Relaxed crystal structures

Li2MgZnAs2 (P-4m2), relaxed in r2SCAN:
{"group": "P-4m2", "cell": {"a": 4.268, "c": 6.035}, "sites": [["Zn", "1a", 0, 0, 0], ["Mg", "1c", 0.5, 0.5, 0.5], ["Li", "1b", 0.5, 0.5, 0], ["Li", "1d", 0, 0, 0.5], ["As", "2g", 0, 0.5, 0.2418]]}

Li3Mg2ZnAs3 (I-4m2), relaxed in r2SCAN:
{"group": "I-4m2", "cell": {"a": 4.297, "c": 18.226}, "sites": [["Zn", "2a", 0, 0, 0], ["Mg", "4e", 0, 0, 0.3343], ["Li", "2b", 0, 0, 0.5], ["Li", "4e", 0, 0, 0.1639], ["As", "4f", 0, 0.5, 0.0798], ["As", "2d", 0, 0.5, 0.75]]}

Li5MgZnAs3 (P3m1), relaxed in r2SCAN:
{"group": "P3m1", "cell": {"a": 4.294, "c": 10.466}, "sites": [["As", "1a", 0, 0, 0], ["As", "1b", "1/3", "2/3", 0.3211], ["As", "1c", "2/3", "1/3", 0.6536], ["Li", "1b", "1/3", "2/3", 0.0503], ["Li", "1a", 0, 0, 0.2524], ["Li", "1c", "2/3", "1/3", 0.1443], ["Zn", "1c", "2/3", "1/3", 0.4155], ["Li", "1b", "1/3", "2/3", 0.5679], ["Mg", "1a", 0, 0, 0.7452], ["Li", "1c", "2/3", "1/3", 0.9041]]}

Li3Mg2ZnAs3 (Imm2), relaxed in r2SCAN:
{"group": "Imm2", "cell": {"a": 4.293, "b": 12.913, "c": 6.083}, "sites": [["Zn", "2a", 0, 0, 0], ["Mg", "4d", 0, 0.3327, 0.0005], ["Li", "2a", 0, 0, 0.499], ["Li", "4d", 0, 0.3395, 0.5028], ["As", "4d", 0, 0.1632, 0.2457], ["As", "2b", 0, 0.5, 0.2573]]}

LiMgAs (I-4m2), relaxed in r2SCAN:
{"group": "I-4m2", "cell": {"a": 4.343, "c": 18.55}, "sites": [["Li", "2a", 0, 0, 0], ["Mg", "4e", 0, 0, 0.3298], ["Mg", "2b", 0, 0, 0.5], ["Li", "4e", 0, 0, 0.1613], ["As", "4f", 0, 0.5, 0.0836], ["As", "2d", 0, 0.5, 0.75]]}

Li4ZnAlAs3 (Cm), relaxed in r2SCAN:
{"group": "Cm", "cell": {"a": 13.98, "b": 4.178, "c": 5.989, "beta": 115.46}, "sites": [["Zn", "2a", 0, 0, 0], ["Al", "2a", 0.3326, 0, 0.3462], ["Li", "2a", 0.6683, 0, 0.6587], ["As", "2a", 0.1692, 0, 0.4019], ["As", "2a", 0.493, 0, 0.7454], ["As", "2a", 0.8387, 0, 0.1057], ["Li", "2a", 0.0113, 0, 0.511], ["Li", "2a", 0.3293, 0, 0.8322], ["Li", "2a", 0.6607, 0, 0.1577]]}

Li3AlAs2 (I-42d), relaxed in r2SCAN:
{"group": "I-42d", "cell": {"a": 6.021, "c": 11.737}, "sites": [["Li", "4a", 0, 0, 0], ["Al", "4b", 0, 0, 0.5], ["As", "8d", 0.2735, 0.25, 0.125], ["Li", "8c", 0, 0, 0.2419]]}

LiYZnAs2 (P3m1), relaxed in r2SCAN:
{"group": "P3m1", "cell": {"a": 4.152, "c": 6.766}, "sites": [["Y", "1a", 0, 0, 0], ["As", "1b", "1/3", "2/3", 0.2365], ["As", "1c", "2/3", "1/3", 0.7407], ["Zn", "1b", "1/3", "2/3", 0.6062], ["Li", "1c", "2/3", "1/3", 0.3594]]}

Li3Mg2ZnAs3 (P3m1), relaxed in r2SCAN:
{"group": "P3m1", "cell": {"a": 4.293, "c": 10.537}, "sites": [["As", "1a", 0, 0, 0], ["As", "1b", "1/3", "2/3", 0.3238], ["As", "1c", "2/3", "1/3", 0.6629], ["Zn", "1b", "1/3", "2/3", 0.0815], ["Mg", "1c", "2/3", "1/3", 0.4094], ["Mg", "1a", 0, 0, 0.7478], ["Li", "1a", 0, 0, 0.2401], ["Li", "1b", "1/3", "2/3", 0.5796], ["Li", "1c", "2/3", "1/3", 0.9215]]}

Li3Be2ZnAs3 (P3m1), relaxed in r2SCAN:
{"group": "P3m1", "cell": {"a": 4.026, "c": 9.817}, "sites": [["As", "1a", 0, 0, 0], ["As", "1b", "1/3", "2/3", 0.3542], ["As", "1c", "2/3", "1/3", 0.6765], ["Zn", "1b", "1/3", "2/3", 0.0942], ["Be", "1c", "2/3", "1/3", 0.4334], ["Be", "1a", 0, 0, 0.7588], ["Li", "1a", 0, 0, 0.2613], ["Li", "1b", "1/3", "2/3", 0.601], ["Li", "1c", "2/3", "1/3", 0.9241]]}

Li2BeZnAs2 (I-42d), relaxed in r2SCAN:
{"group": "I-42d", "cell": {"a": 5.728, "c": 11.486}, "sites": [["Zn", "4a", 0, 0, 0], ["Be", "4b", 0, 0, 0.5], ["As", "8d", 0.2745, 0.25, 0.125], ["Li", "8c", 0, 0, 0.2411]]}

Li5MgZnAs3 (P3m1), relaxed in r2SCAN:
{"group": "P3m1", "cell": {"a": 4.276, "c": 10.588}, "sites": [["As", "1a", 0, 0, 0], ["As", "1b", "1/3", "2/3", 0.3242], ["As", "1c", "2/3", "1/3", 0.6709], ["Li", "1b", "1/3", "2/3", 0.0483], ["Li", "1a", 0, 0, 0.249], ["Li", "1c", "2/3", "1/3", 0.1401], ["Mg", "1c", "2/3", "1/3", 0.4236], ["Li", "1b", "1/3", "2/3", 0.5947], ["Zn", "1a", 0, 0, 0.7593], ["Li", "1c", "2/3", "1/3", 0.9041]]}

Li5MgZnAs3 (P63mc), relaxed in r2SCAN:
{"group": "P6_3mc", "cell": {"a": 4.289, "c": 21.893}, "sites": [["As", "2a", 0, 0, 0], ["As", "2b", "1/3", "2/3", 0.1757], ["As", "2b", "1/3", "2/3", 0.8377], ["Li", "2b", "1/3", "2/3", 0.5014], ["Li", "2b", "1/3", "2/3", 0.0611], ["Li", "2a", 0, 0, 0.1322], ["Mg", "2b", "1/3", "2/3", 0.7147], ["Li", "2b", "1/3", "2/3", 0.298], ["Zn", "2a", 0, 0, 0.3787], ["Li", "2b", "1/3", "2/3", 0.9486]]}

Li5MgZnAs3 (Cm), relaxed in r2SCAN:
{"group": "Cm", "cell": {"a": 14.159, "b": 4.268, "c": 6.134, "beta": 114.91}, "sites": [["Zn", "2a", 0, 0, 0], ["Mg", "2a", 0.3446, 0, 0.3432], ["Li", "2a", 0.6752, 0, 0.6274], ["As", "2a", 0.1697, 0, 0.3975], ["As", "2a", 0.5135, 0, 0.7536], ["As", "2a", 0.834, 0, 0.0655], ["Li", "2a", 1.0033, 0, 0.4637], ["Li", "2a", 0.3473, 0, 0.8264], ["Li", "2a", 0.664, 0, 0.1768], ["Li", "2a", 0.165, 0, 0.8886]]}

Li5MgZnAs3 (Cm), relaxed in r2SCAN:
{"group": "Cm", "cell": {"a": 14.353, "b": 4.251, "c": 6.164, "beta": 115.41}, "sites": [["Li", "2a", 0, 0, 0], ["Li", "2a", 0.0075, 0, 0.4818], ["Li", "2a", 0.166, 0, 0.9034], ["Li", "2a", 0.3513, 0, 0.8431], ["Li", "2a", 0.668, 0, 0.1871], ["Mg", "2a", 0.3496, 0, 0.3587], ["Zn", "2a", 0.6763, 0, 0.6525], ["As", "2a", 0.1791, 0, 0.4313], ["As", "2a", 0.5209, 0, 0.7569], ["As", "2a", 0.8306, 0, 0.0777]]}
